Relaxed structures from a DFT study of Se on Si's site in SiGe (F-43m)

They can include metastable forms and reference structures, such as a clean host or a free molecule. Learned potentials proposed many of the starting structures, and made any amorphous part.

A periodic cell (Ge128SeSi127, charge +2), relaxed in r2SCAN:
256
Lattice="-11.0935 11.0935 11.0935 11.0935 -11.0935 11.0935 11.0935 11.0935 -11.0935" pbc="T T T"
Si 9.704 9.712 -9.705
Ge 8.318 13.865 -8.32
Si 9.696 6.945 -6.924
Ge 8.316 5.55 -5.543
Ge 13.879 5.557 -5.536
Ge 11.093 8.326 -5.545
Ge 8.32 11.092 -5.547
Si 15.252 4.159 -4.151
Si 6.929 6.936 -4.157
Si 12.473 6.938 -4.156
Si 9.705 9.71 -4.158
Si 6.937 12.486 -4.164
Si 9.696 4.169 -4.148
Ge 8.317 2.773 -2.767
Ge 13.868 2.776 -2.762
Ge 5.547 5.543 -2.775
Ge 11.093 5.548 -2.767
Ge 2.785 8.31 -2.783
Ge 8.323 8.318 -2.775
Ge 5.556 11.08 -2.783
Si 4.159 1.388 -1.387
Si 9.704 1.388 -1.381
Si 15.254 1.385 -1.381
Si 20.798 1.385 -1.387
Si 6.93 4.16 -1.383
Si 12.477 4.161 -1.381
Si 18.024 4.157 -1.387
Si 4.158 6.924 -1.386
Si 9.705 6.935 -1.383
Si 15.249 6.931 -1.387
Si 6.941 9.707 -1.386
Si 12.478 9.706 -1.387
Si 4.187 12.517 -1.414
Si 1.422 15.281 -1.414
Ge 2.881 10.984 -0.109
Ge 2.773 0.002 0
Ge 8.318 0 0.002
Ge 13.866 -0.001 0.003
Ge 19.412 0.002 0.001
Ge -0.002 2.771 0
Ge 5.546 2.771 0
Ge 11.092 2.774 0.003
Ge 16.639 2.773 0.003
Ge 2.774 5.536 -0.002
Ge 8.32 5.546 -0.001
Ge 13.865 5.547 0.003
Ge 5.556 8.31 -0.013
Ge 11.094 8.32 0
Ge 8.329 11.091 -0.002
Ge 5.573 13.868 -0.001
Ge 2.773 16.667 -0.001
Si 4.187 15.281 1.35
Si 4.16 -1.381 1.385
Si 9.705 -1.387 1.386
Si 15.253 -1.387 1.388
Si 1.386 1.387 1.387
Si 6.932 1.387 1.387
Si 12.479 1.387 1.387
Si 18.026 1.387 1.387
Si 4.16 4.155 1.389
Si 9.705 4.161 1.388
Si 15.253 4.161 1.386
Si 1.385 6.914 1.387
Si 6.936 6.929 1.393
Si 12.479 6.933 1.387
Si 4.187 9.679 1.424
Si 9.711 9.705 1.389
Se 1.386 12.48 1.387
Si 6.952 12.48 1.387
Si -1.416 15.281 1.424
Si 1.385 18.046 1.387
Ge 2.774 -2.763 2.776
Ge 8.32 -2.773 2.775
Ge 19.411 -2.768 2.773
Ge -0.002 0.002 2.774
Ge 5.546 0.002 2.773
Ge 11.092 0 2.771
Ge 16.639 0 2.772
Ge 2.773 2.771 2.774
Ge 8.318 2.773 2.771
Ge 13.866 2.774 2.771
Ge -0.004 5.536 2.776
Ge 5.547 5.541 2.773
Ge 11.092 5.547 2.772
Ge 16.638 5.546 2.775
Ge -2.785 8.31 2.787
Ge 2.773 8.293 2.775
Ge 8.324 8.318 2.773
Ge 13.863 8.32 2.774
Ge 5.573 11.092 2.775
Ge -0.002 16.668 2.775
Ge -0.109 10.986 2.882
Ge 2.881 13.976 2.883
Si 4.158 -4.151 4.159
Si 15.249 -4.158 4.161
Si 1.384 -1.381 4.162
Si 6.93 -1.387 4.157
Si 12.477 -1.388 4.155
Si 18.024 -1.383 4.161
Si -1.388 1.388 4.161
Si 4.159 1.385 4.161
Si 9.704 1.385 4.155
Si 15.254 1.388 4.155
Si 1.387 4.155 4.162
Si 6.934 4.157 4.161
Si 12.48 4.162 4.155
Si -1.387 6.925 4.16
Si 4.168 6.922 4.17
Si 9.709 6.932 4.161
Si 1.422 9.679 4.188
Si 6.944 9.698 4.17
Si 4.187 12.443 4.188
Si -1.416 12.518 4.188
Si 1.348 15.281 4.188
Ge 8.323 -5.545 5.549
Ge 13.867 -5.548 5.546
Ge 5.547 -2.77 5.549
Ge 11.093 -2.775 5.541
Ge 16.641 -2.775 5.543
Ge 2.772 0.002 5.547
Ge 8.317 0.001 5.541
Ge 13.868 -0.002 5.536
Ge -0.001 2.771 5.547
Ge 5.545 2.775 5.546
Ge 11.09 2.776 5.536
Ge 16.641 2.773 5.541
Ge -2.776 5.543 5.549
Ge 2.771 5.541 5.549
Ge 8.317 5.549 5.543
Ge 13.865 5.548 5.541
Ge 11.091 8.321 5.546
Ge 8.325 11.094 5.549
Ge -0.014 8.31 5.557
Ge 5.548 8.317 5.55
Ge -2.785 11.08 5.557
Ge 2.773 11.092 5.574
Ge -0.002 13.868 5.575
Ge 5.556 13.88 5.557
Si 15.249 -6.933 6.936
Si 6.929 -4.163 6.931
Si 12.472 -4.164 6.929
Si 4.155 -1.387 6.932
Si 9.696 -1.396 6.922
Si 15.252 -1.386 6.925
Si 1.385 1.387 6.934
Si 6.928 1.38 6.929
Si 12.479 1.387 6.915
Si -1.385 4.16 6.932
Si 4.159 4.157 6.936
Si 9.706 4.159 6.925
Si 15.261 4.169 6.922
Si -4.158 6.936 6.931
Si 1.392 6.929 6.938
Si 6.935 6.931 6.937
Si 12.485 6.938 6.929
Si -1.387 9.707 6.942
Si 4.168 9.698 6.946
Si 9.709 9.706 6.936
Si -4.165 12.486 6.938
Si 6.936 12.474 6.938
Si 1.385 12.48 6.953
Ge 8.32 -8.319 8.321
Ge 11.093 -5.552 8.319
Ge 5.547 -5.545 8.324
Ge 2.773 -2.773 8.321
Ge 8.316 -2.776 8.317
Ge 0.001 0 8.32
Ge 5.54 0.001 8.319
Ge 11.091 -0.001 8.293
Ge -2.769 2.772 8.319
Ge 2.77 2.773 8.32
Ge 8.309 2.787 8.31
Ge 13.867 2.775 8.293
Ge -5.545 5.55 8.317
Ge -0.003 5.546 8.321
Ge 5.542 5.549 8.318
Ge 11.08 5.557 8.31
Ge -2.776 8.318 8.324
Ge 2.771 8.318 8.326
Ge 8.317 8.324 8.319
Ge -5.548 11.092 8.321
Ge -0.003 11.091 8.331
Ge 5.547 11.094 8.326
Ge -8.322 13.865 8.32
Si 12.477 -6.939 9.706
Si 9.696 -4.172 9.698
Si 6.92 -1.396 9.698
Si 12.442 -1.415 9.679
Si 9.678 1.349 9.679
Si -1.382 1.388 9.706
Si 4.153 1.385 9.705
Si -4.149 4.169 9.698
Si 1.387 4.16 9.706
Si 6.923 4.159 9.708
Si -6.925 6.945 9.698
Si -1.384 6.935 9.707
Si 4.159 6.932 9.711
Si 9.706 6.942 9.708
Si -9.706 9.712 9.706
Si -4.159 9.71 9.707
Si 1.387 9.705 9.712
Si 6.934 9.706 9.711
Ge 10.984 2.881 10.986
Ge 8.317 -5.552 11.095
Ge 5.54 -2.775 11.094
Ge 11.091 -2.801 11.093
Ge 2.77 -0.001 11.093
Ge 8.291 -0.001 11.093
Ge 0.001 2.774 11.093
Ge 5.535 2.775 11.091
Ge -2.769 5.548 11.094
Ge 2.77 5.547 11.094
Ge 8.309 5.557 11.08
Ge -5.546 8.326 11.094
Ge -0.001 8.32 11.096
Ge 5.545 8.321 11.093
Ge 11.09 8.331 11.091
Si 9.678 -1.414 12.443
Si 9.704 -6.939 12.479
Si 6.928 -4.164 12.474
Si 4.153 -1.388 12.479
Si 1.385 1.387 12.48
Si 6.913 1.387 12.48
Si -1.383 4.161 12.479
Si 4.153 4.161 12.482
Si -4.157 6.938 12.474
Si 1.385 6.933 12.48
Si 6.928 6.938 12.487
Ge 0.001 -0.001 13.868
Ge 5.535 -0.002 13.869
Ge -2.764 2.776 13.869
Ge 2.77 2.774 13.868
Ge 8.291 2.775 13.868
Ge 0.001 5.547 13.867
Ge 5.54 5.548 13.866
Ge -5.537 5.557 13.88
Ge 2.772 8.32 13.865
Si 6.934 -6.933 15.251
Si 4.159 -4.158 15.25
Si 1.387 -1.387 15.254
Si 6.923 -1.386 15.253
Si -1.383 1.385 15.255
Si 4.153 1.388 15.255
Si -4.152 4.159 15.253
Si 1.384 4.161 15.254
Si 6.92 4.169 15.263
Si -1.388 6.932 15.25
Ge 5.542 -2.775 16.642
Ge 2.77 0 16.641
Ge 0.001 2.773 16.641
Ge 5.54 2.773 16.642
Si 4.159 -1.383 18.025
Si 1.385 1.387 18.027
Si -1.388 4.157 18.025
Ge 2.771 -2.768 19.412
Ge -0.001 0.002 19.413

A periodic cell (Ge128SeSi127, charge +1, net moment 1 μB), relaxed in r2SCAN:
256
Lattice="-11.0935 11.0935 11.0935 11.0935 -11.0935 11.0935 11.0935 11.0935 -11.0935" pbc="T T T"
Si 9.705 9.71 -9.705
Ge 8.319 13.866 -8.32
Si 9.7 6.941 -6.927
Si 6.931 9.709 -6.933
Ge 8.323 11.093 -5.55
Ge 8.317 5.548 -5.545
Ge 13.872 5.56 -5.533
Ge 5.546 8.319 -5.548
Ge 11.093 8.324 -5.544
Si 9.7 4.166 -4.152
Si 15.252 4.159 -4.155
Si 6.93 6.935 -4.158
Si 12.475 6.942 -4.151
Si 9.705 9.709 -4.159
Si 6.941 12.484 -4.168
Ge 2.772 2.772 -2.773
Ge 8.317 2.773 -2.769
Ge 13.867 2.775 -2.767
Ge 5.546 5.545 -2.774
Ge 11.092 5.549 -2.769
Ge 8.321 8.319 -2.774
Ge 5.559 11.088 -2.786
Si 4.157 1.388 -1.384
Si 9.705 1.388 -1.383
Si 15.253 1.385 -1.383
Si 6.931 4.16 -1.384
Si 12.478 4.161 -1.383
Si 18.025 4.158 -1.387
Si 4.158 6.929 -1.386
Si 9.705 6.934 -1.384
Si 15.25 6.932 -1.387
Si 6.937 9.707 -1.386
Si 4.185 12.503 -1.413
Ge 2.891 10.974 -0.118
Ge 2.771 0.001 0.001
Ge 8.319 0 0.001
Ge 13.865 0.001 0.002
Ge 19.412 0.001 0.001
Ge 0 2.772 0.001
Ge 5.545 2.772 0.001
Ge 11.093 2.772 0.002
Ge 16.639 2.773 0.002
Ge 2.774 5.541 -0.001
Ge 8.323 5.543 0
Ge 13.865 5.547 0.002
Ge 5.558 8.307 -0.005
Ge 11.093 8.32 0.001
Ge 8.325 11.092 -0.001
Ge 5.562 13.868 0
Ge 2.773 16.657 -0.001
Si 4.16 -1.384 1.386
Si 9.708 -1.385 1.386
Si 15.25 -1.385 1.388
Si 1.385 1.387 1.387
Si 6.932 1.387 1.387
Si 12.479 1.387 1.387
Si 18.026 1.387 1.387
Si 4.16 4.157 1.388
Si 9.708 4.158 1.388
Si 15.25 4.158 1.386
Si 1.385 6.922 1.387
Si 6.941 6.925 1.391
Si 12.479 6.933 1.387
Si 4.185 9.68 1.41
Si 9.709 9.706 1.388
Se 1.386 12.48 1.387
Si 6.944 12.48 1.387
Si 4.185 15.28 1.364
Si 1.386 18.039 1.387
Ge 2.774 -2.767 2.775
Ge 8.323 -2.769 2.774
Ge 13.865 -2.773 2.773
Ge 19.41 -2.769 2.774
Ge 0 0.001 2.773
Ge 5.546 0.001 2.773
Ge 11.093 0.001 2.772
Ge 16.639 0 2.773
Ge 2.771 2.772 2.773
Ge 8.319 2.773 2.773
Ge 13.865 2.773 2.773
Ge -0.003 5.541 2.775
Ge 5.547 5.543 2.774
Ge 11.093 5.547 2.773
Ge 16.635 5.543 2.774
Ge 2.773 8.303 2.775
Ge 8.323 8.318 2.774
Ge 13.865 8.32 2.773
Ge 5.562 11.093 2.775
Ge -0.002 16.657 2.775
Ge -0.119 10.976 2.891
Ge 2.89 13.985 2.892
Si 4.158 -4.156 4.16
Si 15.25 -4.159 4.161
Si 1.384 -1.384 4.161
Si 6.931 -1.387 4.158
Si 12.478 -1.388 4.157
Si -1.386 1.388 4.158
Si 4.157 1.386 4.158
Si 9.705 1.386 4.157
Si 15.253 1.388 4.158
Si -4.16 4.16 4.158
Si 1.387 4.157 4.161
Si 6.933 4.158 4.161
Si 12.48 4.161 4.158
Si -1.387 6.929 4.16
Si 4.165 6.926 4.166
Si 9.708 6.932 4.161
Si 1.408 9.681 4.187
Si 6.94 9.701 4.166
Si -1.414 12.503 4.187
Si 4.185 12.457 4.187
Si 1.363 15.28 4.187
Ge 8.321 -5.546 5.548
Ge 5.546 -2.771 5.548
Ge 11.092 -2.775 5.543
Ge 2.772 0.001 5.547
Ge 8.317 0 5.543
Ge 13.867 -0.002 5.541
Ge -0.001 2.772 5.547
Ge 5.542 2.774 5.543
Ge 11.091 2.775 5.541
Ge 16.641 2.773 5.543
Ge -2.775 5.545 5.548
Ge 2.772 5.543 5.549
Ge 8.318 5.547 5.545
Ge 13.866 5.549 5.543
Ge -5.55 8.319 5.548
Ge 5.547 8.318 5.549
Ge 11.092 8.324 5.543
Ge 8.323 11.094 5.549
Ge -0.007 8.307 5.56
Ge -2.787 11.088 5.56
Ge 2.773 11.093 5.564
Ge -0.002 13.868 5.564
Ge 5.558 13.873 5.56
Si 15.25 -6.933 6.935
Si 6.93 -4.162 6.932
Si 12.475 -4.169 6.925
Si 4.156 -1.387 6.933
Si 9.7 -1.392 6.926
Si 15.252 -1.386 6.93
Si 1.385 1.387 6.934
Si 6.924 1.383 6.925
Si 12.479 1.387 6.922
Si -1.385 4.16 6.933
Si 4.159 4.158 6.935
Si 9.706 4.16 6.929
Si 15.258 4.166 6.926
Si -4.159 6.935 6.932
Si 1.39 6.925 6.942
Si 6.934 6.931 6.936
Si 12.483 6.942 6.925
Si -6.934 9.709 6.933
Si -1.387 9.707 6.938
Si 4.165 9.701 6.942
Si 9.708 9.706 6.935
Si -4.17 12.484 6.942
Si 1.386 12.48 6.946
Si 6.941 12.476 6.942
Ge 8.323 -8.32 8.325
Ge 11.092 -5.551 8.319
Ge 5.546 -5.546 8.322
Ge 2.772 -2.769 8.325
Ge 8.317 -2.775 8.319
Ge 13.871 -2.786 8.307
Ge 0 0 8.32
Ge 5.541 0 8.318
Ge 11.091 -0.001 8.304
Ge -2.77 2.773 8.319
Ge 2.771 2.773 8.32
Ge 8.306 2.779 8.308
Ge 13.867 2.774 8.304
Ge -5.546 5.548 8.319
Ge -0.001 5.543 8.324
Ge 5.544 5.547 8.32
Ge 11.087 5.559 8.308
Ge -2.775 8.319 8.322
Ge 2.772 8.318 8.325
Ge 8.318 8.322 8.32
Ge -5.552 11.093 8.324
Ge -0.003 11.092 8.327
Ge 5.548 11.094 8.325
Si 9.708 -9.708 9.709
Si 12.478 -6.937 9.706
Si 9.7 -4.168 9.701
Si 1.384 -1.385 9.709
Si 6.924 -1.392 9.701
Si 12.456 -1.413 9.68
Si -1.385 1.388 9.706
Si 4.156 1.385 9.706
Si 9.679 1.364 9.681
Si -4.153 4.166 9.701
Si 1.387 4.158 9.709
Si 6.928 4.159 9.708
Si 12.502 4.186 9.681
Si -6.929 6.941 9.701
Si -1.385 6.934 9.707
Si 4.159 6.932 9.71
Si 9.706 6.938 9.708
Si -9.707 9.71 9.706
Si -4.16 9.709 9.707
Si 1.387 9.706 9.71
Si 6.933 9.706 9.71
Ge 10.974 2.891 10.976
Ge 8.317 -5.551 11.094
Ge 5.541 -2.775 11.094
Ge 11.091 -2.79 11.093
Ge 2.771 0.001 11.095
Ge 8.302 -0.001 11.093
Ge 0 2.773 11.095
Ge 5.539 2.775 11.092
Ge -2.77 5.549 11.094
Ge 2.771 5.547 11.094
Ge 8.306 5.56 11.088
Ge -5.546 8.324 11.094
Ge -0.001 8.32 11.095
Ge 5.542 8.324 11.094
Ge 11.091 8.326 11.092
Si 9.705 -6.936 12.479
Si 6.924 -4.168 12.476
Si 4.156 -1.388 12.479
Si 9.679 -1.413 12.458
Si 1.385 1.387 12.481
Si 6.92 1.387 12.48
Si -1.385 4.161 12.479
Si 4.156 4.161 12.482
Si 9.679 4.187 12.504
Si -4.153 6.942 12.476
Si 1.386 6.933 12.481
Si 6.924 6.942 12.485
Ge 8.306 -2.786 13.873
Ge 0 0.001 13.866
Ge 5.539 -0.002 13.869
Ge -2.768 2.775 13.869
Ge 2.771 2.772 13.866
Ge 8.302 2.774 13.868
Ge 0 5.547 13.867
Ge 5.541 5.549 13.867
Ge -5.535 5.56 13.873
Si 4.159 -4.159 15.251
Si 1.386 -1.385 15.252
Si 6.928 -1.386 15.253
Si -1.385 1.385 15.255
Si 4.156 1.388 15.255
Si -4.157 4.16 15.253
Si 1.384 4.158 15.252
Si 6.924 4.166 15.26
Si -1.388 6.932 15.251
Ge 2.771 0 16.641
Ge 0 2.773 16.641
Ge 5.541 2.773 16.643
Ge 2.772 5.543 16.636
Si 1.385 1.387 18.027
Si -1.388 4.158 18.026
Ge 2.772 -2.769 19.412
Ge -0.001 0.001 19.414

A periodic cell (Ge128SeSi127), relaxed in r2SCAN:
256
Lattice="-11.0935 11.0935 11.0935 11.0935 -11.0935 11.0935 11.0935 11.0935 -11.0935" pbc="T T T"
Si 9.706 9.708 -9.705
Ge 8.317 8.323 -8.319
Si 9.703 6.938 -6.93
Si 15.252 6.933 -6.934
Si 6.932 9.709 -6.932
Ge 8.326 11.095 -5.553
Ge 8.319 5.548 -5.546
Ge 13.865 5.56 -5.533
Ge 5.545 8.321 -5.546
Ge 11.092 8.323 -5.544
Ge 5.549 13.868 -5.549
Si 4.158 4.161 -4.159
Si 9.703 4.163 -4.155
Si 15.252 4.159 -4.161
Si 6.931 6.935 -4.158
Si 4.158 9.708 -4.159
Si 9.706 9.709 -4.159
Si 6.945 12.483 -4.172
Si 4.162 15.256 -4.164
Si 12.476 6.945 -4.148
Ge 2.772 2.773 -2.773
Ge 8.317 2.774 -2.77
Ge 13.867 2.774 -2.771
Ge 5.545 5.547 -2.772
Ge 11.092 5.549 -2.77
Ge 16.639 5.546 -2.773
Ge 8.319 8.321 -2.772
Ge 5.56 11.095 -2.787
Si 4.155 1.387 -1.382
Si 9.706 1.388 -1.386
Si 15.253 1.386 -1.385
Si 1.385 4.159 -1.387
Si 6.932 4.161 -1.385
Si 12.479 4.16 -1.385
Si 18.026 4.158 -1.387
Si 4.158 6.934 -1.385
Si 9.706 6.934 -1.385
Si 15.251 6.933 -1.387
Si 6.932 9.708 -1.385
Si 4.183 12.491 -1.41
Ge 2.898 10.968 -0.125
Ge 2.771 0.001 0.002
Ge 8.32 0.001 0
Ge 13.864 0.002 0.001
Ge 19.413 0 0.001
Ge 0.001 2.772 0.002
Ge 5.546 2.773 0.001
Ge 11.095 2.771 0.001
Ge 16.639 2.773 0
Ge 2.774 5.545 -0.001
Ge 8.326 5.54 0.002
Ge 13.866 5.546 0
Ge 5.56 8.306 0.001
Ge 11.093 8.321 0.001
Ge 8.322 11.092 -0.001
Ge 5.554 13.868 -0.001
Ge 2.774 16.648 -0.001
Si 4.16 -1.386 1.386
Si 9.71 -1.383 1.386
Si 15.249 -1.383 1.388
Si 1.386 1.387 1.387
Si 6.933 1.387 1.387
Si 12.48 1.387 1.387
Si 18.026 1.387 1.387
Si -1.388 4.159 1.386
Si 4.16 4.159 1.388
Si 9.71 4.156 1.388
Si 15.249 4.156 1.386
Si 1.386 6.928 1.387
Si 6.945 6.922 1.39
Si 12.48 6.933 1.387
Si 4.183 9.683 1.398
Si 9.707 9.707 1.388
Se 1.386 12.48 1.387
Si 6.938 12.48 1.387
Si 4.183 15.277 1.376
Si 1.386 18.032 1.387
Ge 2.774 -2.771 2.775
Ge 8.326 -2.767 2.772
Ge 13.866 -2.773 2.774
Ge 0.001 0.001 2.772
Ge 5.546 0 2.773
Ge 11.095 0.002 2.773
Ge 16.639 0.001 2.774
Ge -2.774 2.773 2.773
Ge 2.771 2.773 2.772
Ge 8.32 2.773 2.774
Ge 13.864 2.771 2.773
Ge -0.002 5.545 2.775
Ge 5.549 5.544 2.774
Ge 11.093 5.546 2.774
Ge 16.633 5.54 2.772
Ge 2.774 8.313 2.775
Ge 8.322 8.318 2.774
Ge 5.554 11.092 2.775
Ge -0.002 16.648 2.775
Ge -0.125 10.969 2.899
Ge 2.898 13.991 2.898
Si 15.251 -4.159 4.161
Si 1.385 -1.386 4.16
Si 6.932 -1.387 4.158
Si 12.479 -1.387 4.159
Si -1.383 1.387 4.156
Si 4.155 1.386 4.156
Si 9.706 1.386 4.159
Si 15.253 1.388 4.159
Si -4.16 4.161 4.158
Si 1.387 4.159 4.16
Si 6.933 4.158 4.161
Si 12.481 4.16 4.159
Si -1.386 6.934 4.159
Si 4.162 6.929 4.163
Si 9.708 6.933 4.161
Si -4.16 9.708 4.159
Si 1.397 9.683 4.184
Si 6.937 9.704 4.163
Si -1.411 12.491 4.184
Si 4.183 12.469 4.184
Si -4.165 15.256 4.163
Si 1.375 15.277 4.184
Si 6.932 15.252 4.159
Ge 8.319 -5.548 5.546
Ge 5.545 -2.774 5.546
Ge 11.092 -2.776 5.544
Ge 2.772 0 5.546
Ge 8.317 -0.001 5.544
Ge 13.867 -0.001 5.545
Ge 0 2.773 5.546
Ge 5.54 2.772 5.54
Ge 11.092 2.774 5.545
Ge -2.773 5.547 5.546
Ge 2.774 5.544 5.549
Ge 8.321 5.546 5.547
Ge 13.867 5.549 5.544
Ge -5.547 8.321 5.546
Ge 5.547 8.319 5.548
Ge 11.094 8.327 5.541
Ge 8.322 11.093 5.549
Ge -5.55 13.868 5.549
Ge 0.001 8.306 5.561
Ge -2.788 11.095 5.561
Ge 2.774 11.092 5.554
Ge -0.002 13.868 5.554
Ge 5.56 13.866 5.561
Si 6.931 -4.162 6.932
Si 12.476 -4.172 6.922
Si 4.158 -1.387 6.933
Si 9.703 -1.39 6.929
Si 1.386 1.387 6.934
Si 6.921 1.384 6.922
Si 12.48 1.387 6.929
Si -1.385 4.161 6.933
Si 4.16 4.158 6.934
Si 9.707 4.159 6.935
Si -4.159 6.935 6.932
Si 1.389 6.922 6.945
Si 6.934 6.932 6.935
Si 12.483 6.945 6.922
Si -6.933 9.709 6.933
Si -1.386 9.708 6.933
Si 4.162 9.704 6.938
Si 9.708 9.706 6.934
Si -4.173 12.483 6.945
Si 1.386 12.48 6.939
Si 6.945 12.477 6.945
Ge 8.326 -8.322 8.327
Ge 11.092 -5.55 8.318
Ge 2.771 -2.767 8.327
Ge 8.319 -2.774 8.319
Ge 13.865 -2.787 8.307
Ge -0.001 0.001 8.321
Ge 5.543 -0.001 8.318
Ge 11.092 -0.001 8.313
Ge -2.771 2.774 8.318
Ge 2.773 2.773 8.321
Ge 8.306 2.772 8.307
Ge 13.867 2.775 8.313
Ge -5.546 5.548 8.319
Ge 0.001 5.54 8.327
Ge 5.546 5.546 8.321
Ge 11.094 5.56 8.307
Ge -8.32 8.323 8.318
Ge -2.773 8.321 8.32
Ge 2.774 8.318 8.323
Ge 8.321 8.32 8.321
Ge -5.554 11.095 8.327
Ge -0.002 11.092 8.322
Ge 5.549 11.093 8.323
Si 9.71 -9.708 9.711
Si 9.703 -4.165 9.704
Si 1.385 -1.383 9.711
Si 6.928 -1.39 9.704
Si 12.469 -1.41 9.683
Si -1.386 1.388 9.707
Si 4.159 1.386 9.707
Si 9.682 1.376 9.683
Si -4.156 4.163 9.704
Si 1.387 4.156 9.711
Si 6.934 4.159 9.708
Si 12.49 4.184 9.683
Si -6.931 6.938 9.704
Si -1.385 6.934 9.706
Si 4.16 6.933 9.709
Si 9.707 6.933 9.708
Si -9.706 9.708 9.707
Si -4.16 9.709 9.706
Si 1.387 9.707 9.708
Si 6.933 9.706 9.709
Ge 10.968 2.899 10.969
Ge 8.317 -5.55 11.093
Ge 5.543 -2.776 11.093
Ge 11.092 -2.781 11.092
Ge 2.772 0.002 11.096
Ge 8.312 -0.001 11.092
Ge 0 2.771 11.096
Ge 5.544 2.774 11.093
Ge -2.771 5.549 11.093
Ge 2.773 5.546 11.094
Ge 8.306 5.56 11.095
Ge -5.545 8.323 11.093
Ge 0 8.321 11.094
Ge 5.54 8.327 11.095
Ge 11.092 8.322 11.093
Si 6.921 -4.172 12.477
Si 4.158 -1.387 12.479
Si 9.683 -1.41 12.469
Si 1.386 1.387 12.48
Si 6.928 1.387 12.48
Si -1.386 4.16 12.479
Si 4.159 4.16 12.481
Si 9.682 4.184 12.491
Si -4.149 6.945 12.477
Si 1.386 6.933 12.48
Si 6.921 6.945 12.484
Ge 2.773 -2.773 13.866
Ge 8.306 -2.787 13.866
Ge 0 0.002 13.865
Ge 5.544 -0.001 13.868
Ge -2.772 2.774 13.868
Ge 2.772 2.771 13.865
Ge 8.312 2.775 13.868
Ge -0.001 5.546 13.866
Ge 5.543 5.549 13.868
Ge -5.534 5.56 13.866
Si 1.387 -1.383 15.25
Si 1.385 4.156 15.25
Si 4.16 -4.159 15.252
Si -1.386 1.386 15.254
Si 4.159 1.388 15.254
Si -1.388 6.933 15.252
Ge 2.773 0.001 16.64
Ge -0.001 2.773 16.64
Ge 2.771 5.54 16.634
Si 1.386 1.387 18.027
Si -1.388 4.158 18.026
Ge 0 0 19.414
